Relaxed structures from a DFT study of SiClI adsorbed on Si-terminated TiSi(210) (axes b < c < a)

They can include metastable forms and reference structures, such as a clean host or a free molecule. Learned potentials proposed many of the starting structures, and made any amorphous part.

A slab (ClISi33Ti32), relaxed in rev-vdW-DF2 with the first 36 atoms held:
67
Lattice="10.9641 0 0 -4.5495 8.8918 0 0 0 25" pbc="T T F"
Si -0.157 1.901 6
Si 4.657 3.206 6
Si -2.432 6.347 6
Si 2.382 7.652 6
Ti 2.087 3.151 6.142
Ti 6.984 4.295 6.142
Ti -0.188 7.597 6.142
Ti 4.709 8.741 6.142
Ti 1.447 0.019 6.636
Ti 6.344 1.162 6.636
Ti -0.828 4.465 6.636
Ti 4.069 5.608 6.636
Si 3.774 1.107 6.778
Si 8.588 2.413 6.778
Si 1.499 5.553 6.778
Si 6.313 6.859 6.778
Si 8.401 0.67 8.426
Si 2.251 1.975 8.426
Si 6.126 5.116 8.426
Si -0.024 6.421 8.426
Ti -0.319 1.92 8.568
Ti 4.578 3.064 8.568
Ti -2.594 6.366 8.568
Ti 2.303 7.51 8.568
Ti 7.73 3.234 9.062
Ti 1.663 4.377 9.062
Ti 5.455 7.68 9.062
Ti -0.612 8.823 9.062
Si 6.182 1.181 9.204
Si -0.907 4.322 9.204
Si 3.907 5.627 9.204
Si -3.182 8.768 9.204
Si -0.155 0.744 10.852
Si 3.72 3.885 10.852
Si -2.43 5.19 10.852
Si 1.445 8.331 10.852
Ti 8.235 0.69 11.043
Ti 2.174 1.817 11.034
Ti 5.955 5.135 11.032
Ti -0.097 6.27 11.041
Ti 5.32 2.005 11.516
Ti -0.743 3.145 11.506
Ti 3.045 6.441 11.512
Ti -3.012 7.594 11.463
Si 7.622 3.133 11.625
Si 1.523 4.341 11.623
Si 5.35 7.564 11.658
Si -0.753 8.812 11.668
Ti -2.447 5.043 13.341
Ti -0.221 0.63 13.35
Ti 3.599 3.925 13.356
Ti 1.339 8.368 13.359
Si 1.33 2.71 13.498
Si 6.19 3.928 13.525
Si -0.894 7.151 13.516
Si 3.903 8.36 13.524
Ti 7.878 1.909 13.773
Ti 0.685 5.243 13.779
Ti 5.581 6.355 13.908
Ti 2.939 0.79 13.952
Si -3.154 7.504 13.983
Si 5.257 1.845 14.194
Si -0.912 3.186 14.172
Si 2.948 6.291 14.193
Si 0.438 0.088 15.655
Cl 2.41 0.69 16.521
I 5.925 6.817 16.878

A slab (ClISi33Ti32), relaxed in rev-vdW-DF2 with the first 36 atoms held:
67
Lattice="10.9641 0 0 -4.5495 8.8918 0 0 0 25" pbc="T T F"
Si -0.157 1.901 6
Si 4.657 3.206 6
Si -2.432 6.347 6
Si 2.382 7.652 6
Ti 2.087 3.151 6.142
Ti 6.984 4.295 6.142
Ti -0.188 7.597 6.142
Ti 4.709 8.741 6.142
Ti 1.447 0.019 6.636
Ti 6.344 1.162 6.636
Ti -0.828 4.465 6.636
Ti 4.069 5.608 6.636
Si 3.774 1.107 6.778
Si 8.588 2.413 6.778
Si 1.499 5.553 6.778
Si 6.313 6.859 6.778
Si 8.401 0.67 8.426
Si 2.251 1.975 8.426
Si 6.126 5.116 8.426
Si -0.024 6.421 8.426
Ti -0.319 1.92 8.568
Ti 4.578 3.064 8.568
Ti -2.594 6.366 8.568
Ti 2.303 7.51 8.568
Ti 7.73 3.234 9.062
Ti 1.663 4.377 9.062
Ti 5.455 7.68 9.062
Ti -0.612 8.823 9.062
Si 6.182 1.181 9.204
Si -0.907 4.322 9.204
Si 3.907 5.627 9.204
Si -3.182 8.768 9.204
Si -0.155 0.744 10.852
Si 3.72 3.885 10.852
Si -2.43 5.19 10.852
Si 1.445 8.331 10.852
Ti 8.234 0.705 11.043
Ti 2.169 1.827 11.031
Ti 5.958 5.134 11.045
Ti -0.105 6.275 11.027
Ti 5.325 2.009 11.513
Ti -0.749 3.145 11.499
Ti 3.043 6.441 11.479
Ti -3.016 7.582 11.5
Si 1.514 4.352 11.613
Si -0.758 8.803 11.617
Si 7.626 3.132 11.682
Si 5.362 7.564 11.655
Ti 3.585 3.945 13.348
Ti 1.298 8.383 13.348
Ti -0.216 0.644 13.364
Ti -2.494 5.106 13.356
Si 3.86 8.364 13.409
Si 1.313 2.752 13.5
Si 6.174 3.945 13.548
Si -0.961 7.184 13.507
Ti 2.933 0.834 13.766
Ti 0.65 5.282 13.752
Ti 7.864 1.893 13.94
Ti 5.58 6.387 13.913
Si -0.928 3.237 14.143
Si 2.905 6.314 14.134
Si 5.196 1.868 14.18
Si -3.181 7.636 14.156
Si 9.916 0.29 15.633
Cl 8.01 1.205 16.388
I 5.242 6.772 16.774

A slab (ClISi33Ti32), relaxed in rev-vdW-DF2 with the first 36 atoms held:
67
Lattice="10.9641 0 0 -4.5495 8.8918 0 0 0 25" pbc="T T F"
Si -0.157 1.901 6
Si 4.657 3.206 6
Si -2.432 6.347 6
Si 2.382 7.652 6
Ti 2.087 3.151 6.142
Ti 6.984 4.295 6.142
Ti -0.188 7.597 6.142
Ti 4.709 8.741 6.142
Ti 1.447 0.019 6.636
Ti 6.344 1.162 6.636
Ti -0.828 4.465 6.636
Ti 4.069 5.608 6.636
Si 3.774 1.107 6.778
Si 8.588 2.413 6.778
Si 1.499 5.553 6.778
Si 6.313 6.859 6.778
Si 8.401 0.67 8.426
Si 2.251 1.975 8.426
Si 6.126 5.116 8.426
Si -0.024 6.421 8.426
Ti -0.319 1.92 8.568
Ti 4.578 3.064 8.568
Ti -2.594 6.366 8.568
Ti 2.303 7.51 8.568
Ti 7.73 3.234 9.062
Ti 1.663 4.377 9.062
Ti 5.455 7.68 9.062
Ti -0.612 8.823 9.062
Si 6.182 1.181 9.204
Si -0.907 4.322 9.204
Si 3.907 5.627 9.204
Si -3.182 8.768 9.204
Si -0.155 0.744 10.852
Si 3.72 3.885 10.852
Si -2.43 5.19 10.852
Si 1.445 8.331 10.852
Ti 8.231 0.696 11.042
Ti 2.172 1.828 11.034
Ti 5.955 5.149 11.027
Ti -0.107 6.267 11.04
Ti 5.322 2.002 11.503
Ti -0.74 3.132 11.501
Ti 3.048 6.449 11.508
Ti -3.024 7.582 11.521
Si 7.624 3.138 11.624
Si 1.517 4.354 11.633
Si -0.758 8.801 11.615
Si 5.347 7.576 11.666
Ti -0.246 0.674 13.346
Ti 3.589 3.926 13.349
Ti -2.477 5.063 13.368
Ti 1.311 8.386 13.352
Si 1.312 2.734 13.515
Si 6.168 3.936 13.462
Si -0.961 7.198 13.491
Si 3.891 8.372 13.523
Ti 2.978 0.864 13.763
Ti 7.872 1.91 13.773
Ti 0.648 5.278 13.79
Ti 5.582 6.37 13.92
Si 5.258 1.872 14.192
Si -0.92 3.168 14.182
Si 2.928 6.296 14.171
Si -3.195 7.767 14.172
Si -2.829 5.795 15.685
I 5.729 5.858 16.754
Cl -1.67 6.507 17.288

A slab (ClISi33Ti32), relaxed in rev-vdW-DF2 with the first 36 atoms held:
67
Lattice="10.9641 0 0 -4.5495 8.8918 0 0 0 25" pbc="T T F"
Si -0.157 1.901 6
Si 4.657 3.206 6
Si -2.432 6.347 6
Si 2.382 7.652 6
Ti 2.087 3.151 6.142
Ti 6.984 4.295 6.142
Ti -0.188 7.597 6.142
Ti 4.709 8.741 6.142
Ti 1.447 0.019 6.636
Ti 6.344 1.162 6.636
Ti -0.828 4.465 6.636
Ti 4.069 5.608 6.636
Si 3.774 1.107 6.778
Si 8.588 2.413 6.778
Si 1.499 5.553 6.778
Si 6.313 6.859 6.778
Si 8.401 0.67 8.426
Si 2.251 1.975 8.426
Si 6.126 5.116 8.426
Si -0.024 6.421 8.426
Ti -0.319 1.92 8.568
Ti 4.578 3.064 8.568
Ti -2.594 6.366 8.568
Ti 2.303 7.51 8.568
Ti 7.73 3.234 9.062
Ti 1.663 4.377 9.062
Ti 5.455 7.68 9.062
Ti -0.612 8.823 9.062
Si 6.182 1.181 9.204
Si -0.907 4.322 9.204
Si 3.907 5.627 9.204
Si -3.182 8.768 9.204
Si -0.155 0.744 10.852
Si 3.72 3.885 10.852
Si -2.43 5.19 10.852
Si 1.445 8.331 10.852
Ti 8.233 0.688 11.041
Ti 2.17 1.828 11.027
Ti 5.96 5.15 11.043
Ti -0.106 6.274 11.031
Ti 5.317 1.995 11.481
Ti -0.741 3.136 11.496
Ti 3.049 6.458 11.511
Ti -3.024 7.591 11.5
Si 1.517 4.357 11.615
Si -0.762 8.797 11.612
Si 7.635 3.119 11.658
Si 5.35 7.579 11.683
Ti 3.571 3.943 13.35
Ti 1.307 8.397 13.348
Ti -0.217 0.663 13.357
Si 6.13 3.927 13.415
Ti -2.489 5.083 13.369
Si 1.323 2.738 13.503
Si -0.966 7.197 13.501
Si 3.895 8.403 13.547
Ti 2.923 0.831 13.753
Ti 0.66 5.282 13.763
Ti 7.848 1.956 13.927
Ti 5.58 6.348 13.934
Si 5.176 1.869 14.133
Si -0.896 3.183 14.141
Si 2.913 6.326 14.171
Si -3.206 7.674 14.153
Si 7.732 4.57 15.634
Cl 7.573 2.474 16.43
I 5.565 5.636 16.727

A slab (ClISi33Ti32), relaxed in rev-vdW-DF2 with the first 36 atoms held:
67
Lattice="10.9641 0 0 -4.5495 8.8918 0 0 0 25" pbc="T T F"
Si -0.157 1.901 6
Si 4.657 3.206 6
Si -2.432 6.347 6
Si 2.382 7.652 6
Ti 2.087 3.151 6.142
Ti 6.984 4.295 6.142
Ti -0.188 7.597 6.142
Ti 4.709 8.741 6.142
Ti 1.447 0.019 6.636
Ti 6.344 1.162 6.636
Ti -0.828 4.465 6.636
Ti 4.069 5.608 6.636
Si 3.774 1.107 6.778
Si 8.588 2.413 6.778
Si 1.499 5.553 6.778
Si 6.313 6.859 6.778
Si 8.401 0.67 8.426
Si 2.251 1.975 8.426
Si 6.126 5.116 8.426
Si -0.024 6.421 8.426
Ti -0.319 1.92 8.568
Ti 4.578 3.064 8.568
Ti -2.594 6.366 8.568
Ti 2.303 7.51 8.568
Ti 7.73 3.234 9.062
Ti 1.663 4.377 9.062
Ti 5.455 7.68 9.062
Ti -0.612 8.823 9.062
Si 6.182 1.181 9.204
Si -0.907 4.322 9.204
Si 3.907 5.627 9.204
Si -3.182 8.768 9.204
Si -0.155 0.744 10.852
Si 3.72 3.885 10.852
Si -2.43 5.19 10.852
Si 1.445 8.331 10.852
Ti 8.234 0.692 11.044
Ti 2.173 1.816 11.033
Ti 5.955 5.134 11.03
Ti -0.096 6.268 11.039
Ti 5.321 2.008 11.517
Ti -0.743 3.145 11.504
Ti 3.044 6.439 11.511
Ti -3.015 7.592 11.463
Si 7.622 3.136 11.627
Si 1.523 4.337 11.626
Si 5.349 7.562 11.657
Si -0.753 8.81 11.663
Ti -2.451 5.054 13.342
Ti -0.237 0.623 13.352
Ti 3.598 3.925 13.357
Ti 1.338 8.373 13.357
Si 1.329 2.701 13.513
Si 6.189 3.938 13.529
Si -0.886 7.15 13.511
Si 3.893 8.361 13.513
Ti 7.877 1.913 13.774
Ti 0.687 5.241 13.78
Ti 2.959 0.797 13.936
Ti 5.589 6.373 13.919
Si -3.138 7.522 13.98
Si 5.261 1.852 14.199
Si -0.913 3.186 14.168
Si 2.946 6.292 14.185
Si -4.365 8.773 15.661
Cl 5.757 6.917 16.55
I 2.487 0.522 16.838
